Relaxed structures: P63mc PbI2(0001) [4H polytype] on F-43m GaAs(111)B

3 cells of PbI2(0001) on 4 of GaAs(111)B, with [01-10] along [10-1]; the film is strained by +0.9% and +0.9% in the plane and −1.1% along its normal. The learned potential PET-MAD placed the film on the substrate, for up to three pairs of terminations. DFT then relaxed up to 6 Å on each side of the interface, with the rest of the substrate held and the rest of the film rigid, and the same atoms of each slab alone.

The interface (28 As, 28 Ga, 24 I and 12 Pb atoms), relaxed in r2SCAN+rVV10:
92
Lattice="7.9899 0 0 -3.9949 6.9194 0 0 0 64" pbc="T T F"
Ga 3.992 2.481 7.727
Ga -2.154 5.673 7.728
Ga 2.153 5.671 7.723
As -0.003 0.291 7.811
As -1.746 3.308 7.809
As 1.741 3.31 7.808
As 0 6.915 7.871
Ga 0.002 0.004 10.292
Ga -1.991 3.454 10.292
Ga 1.993 3.455 10.289
Ga 0.003 6.918 10.367
As 3.996 4.611 11.146
As 1.993 1.155 11.156
As 6.001 1.155 11.157
As 0.002 4.604 11.156
Ga 1.998 1.153 13.593
Ga 5.992 1.153 13.593
Ga 0 4.613 13.593
Ga 3.995 4.613 13.593
As 0 2.307 14.409
As 3.995 2.307 14.409
As -1.998 5.766 14.409
As 1.998 5.766 14.409
Ga 0 2.307 16.855
Ga 3.995 2.307 16.855
Ga -1.998 5.766 16.855
Ga 1.998 5.766 16.855
As 0 0 17.671
As 3.995 0 17.671
As -1.997 3.46 17.671
As 1.997 3.46 17.671
Ga 0 0 20.117
Ga 3.995 0 20.117
Ga -1.997 3.46 20.117
Ga 1.997 3.46 20.117
As 1.998 1.153 20.933
As 5.992 1.153 20.933
As 0 4.613 20.933
As 3.995 4.613 20.933
Ga 1.998 1.153 23.379
Ga 5.992 1.153 23.379
Ga 0 4.613 23.379
Ga 3.995 4.613 23.379
As -0.001 2.302 24.14
As -2.003 5.77 24.132
As 2.001 5.77 24.139
As 3.99 2.309 24.361
Ga -2.129 5.842 26.549
Ga -0.008 2.154 26.559
Ga 2.124 5.848 26.557
Ga 3.97 2.321 26.974
As -1.894 3.523 27.448
As -0.003 6.799 27.444
As 1.854 3.542 27.459
As -3.994 6.917 27.685
Ga -0.035 4.636 28.691
I -0.009 0.079 31.534
I 3.987 2.379 31.501
I -0.012 4.685 31.63
Pb 2.601 0.162 33.416
Pb 6.605 2.293 33.415
Pb 2.756 4.696 33.413
I 5.311 0.053 35.268
I 1.31 2.407 35.266
I -2.648 4.696 35.267
I -0.007 0.076 38.555
I 3.988 2.382 38.555
I -0.007 4.689 38.555
Pb 5.317 0.078 40.413
Pb 1.322 2.385 40.413
Pb -2.673 4.691 40.413
I 2.655 0.076 42.269
I -1.339 2.382 42.269
I 2.656 4.689 42.269
I -0.008 0.075 45.537
I 3.987 2.381 45.537
I -0.008 4.688 45.537
Pb 2.657 0.075 47.394
Pb -1.338 2.381 47.394
Pb 2.657 4.688 47.394
I 5.318 0.075 49.248
I 1.323 2.381 49.248
I -2.672 4.688 49.248
I -0.002 0.076 52.559
I 3.993 2.382 52.559
I -0.002 4.689 52.559
Pb 5.324 0.079 54.41
Pb 1.329 2.385 54.41
Pb -2.666 4.691 54.41
I 2.66 0.075 56.272
I -1.335 2.382 56.272
I 2.66 4.688 56.272

The strained slab of P63mc PbI2(0001) [4H polytype] alone (24 I and 12 Pb atoms), relaxed in r2SCAN+rVV10:
36
Lattice="7.9899 0 0 -3.9949 6.9194 0 0 0 38.4" pbc="T T F"
I -0.009 0.073 6.835
I 3.988 2.383 6.833
I -0.008 4.689 6.836
Pb 2.655 0.081 8.693
Pb -1.339 2.383 8.695
Pb 2.657 4.692 8.693
I 5.321 0.073 10.544
I 1.326 2.385 10.548
I -2.672 4.688 10.545
I 0 0.079 13.85
I 3.995 2.386 13.85
I 0 4.692 13.85
Pb 5.324 0.081 15.708
Pb 1.329 2.388 15.708
Pb -2.666 4.694 15.708
I 2.662 0.079 17.564
I -1.333 2.385 17.564
I 2.662 4.692 17.564
I -0.001 0.078 20.832
I 3.994 2.385 20.832
I -0.001 4.691 20.832
Pb 2.664 0.078 22.69
Pb -1.331 2.384 22.69
Pb 2.664 4.691 22.69
I 5.325 0.078 24.544
I 1.33 2.384 24.544
I -2.665 4.691 24.544
I 0.005 0.079 27.855
I 4 2.386 27.855
I 0.005 4.692 27.855
Pb 5.331 0.082 29.705
Pb 1.336 2.388 29.705
Pb -2.659 4.695 29.705
I 2.667 0.078 31.567
I -1.328 2.385 31.567
I 2.667 4.691 31.567

The interface (28 As, 28 Ga, 24 I and 12 Pb atoms), relaxed in r2SCAN+rVV10:
92
Lattice="7.9899 0 0 -3.9949 6.9194 0 0 0 64" pbc="T T F"
As -2.003 5.761 6.84
Ga -2.003 3.704 8.398
Ga -3.782 6.794 8.406
Ga -0.223 6.79 8.408
As 5.984 1.148 8.927
Ga 1.994 3.463 9.281
As 1.994 1.129 9.546
As -0.03 4.619 9.546
As 4.017 4.624 9.55
Ga 5.992 1.155 11.644
Ga 1.997 1.166 11.967
Ga 0.011 4.606 11.967
Ga 3.985 4.607 11.971
As 0 2.307 12.702
As 3.995 2.307 12.702
As -1.998 5.766 12.702
As 1.998 5.766 12.702
Ga 0 2.307 15.148
Ga 3.995 2.307 15.148
Ga -1.998 5.766 15.148
Ga 1.998 5.766 15.148
As 0 0 15.964
As 3.995 0 15.964
As -1.997 3.46 15.964
As 1.997 3.46 15.964
Ga 0 0 18.41
Ga 3.995 0 18.41
Ga -1.997 3.46 18.41
Ga 1.997 3.46 18.41
As 1.998 1.153 19.226
As 5.992 1.153 19.226
As 0 4.613 19.226
As 3.995 4.613 19.226
Ga 1.998 1.153 21.672
Ga 5.992 1.153 21.672
Ga 0 4.613 21.672
Ga 3.995 4.613 21.672
As 0 2.307 22.487
As 3.995 2.307 22.487
As -1.998 5.766 22.487
As 1.998 5.766 22.487
Ga -0.01 2.295 24.932
Ga -2.02 5.783 24.934
Ga 2.007 5.788 24.932
Ga 3.985 2.316 24.959
As 7.983 0.009 25.717
As -1.974 3.487 25.767
As 1.951 3.492 25.759
As -0.007 6.891 25.767
Ga -0.009 0.017 28.141
Ga 2.437 3.218 28.143
Ga 3.98 0.54 28.154
Ga 5.525 3.216 28.155
As 1.913 1.143 29.224
As 6.053 1.126 29.225
As 3.972 4.712 29.224
I -0.017 4.703 32.301
I -0.008 0.075 32.426
I 3.974 2.386 32.424
Pb 2.664 0.081 34.242
Pb -1.346 2.41 34.231
Pb 2.636 4.692 34.238
I 5.328 0.109 36.091
I 1.323 2.382 36.092
I -2.695 4.694 36.09
I -0.018 0.103 39.384
I 3.977 2.41 39.384
I -0.018 4.716 39.384
Pb 5.306 0.105 41.242
Pb 1.311 2.412 41.242
Pb -2.684 4.718 41.242
I 2.644 0.103 43.097
I -1.351 2.409 43.097
I 2.644 4.716 43.097
I -0.019 0.102 46.366
I 3.976 2.408 46.366
I -0.019 4.715 46.366
Pb 2.646 0.102 48.223
Pb -1.349 2.408 48.223
Pb 2.646 4.715 48.223
I 5.307 0.102 50.077
I 1.312 2.408 50.077
I -2.683 4.715 50.077
I -0.013 0.103 53.389
I 3.982 2.409 53.389
I -0.013 4.716 53.389
Pb 5.313 0.105 55.239
Pb 1.318 2.412 55.239
Pb -2.677 4.718 55.239
I 2.649 0.102 57.101
I -1.346 2.409 57.101
I 2.649 4.715 57.101
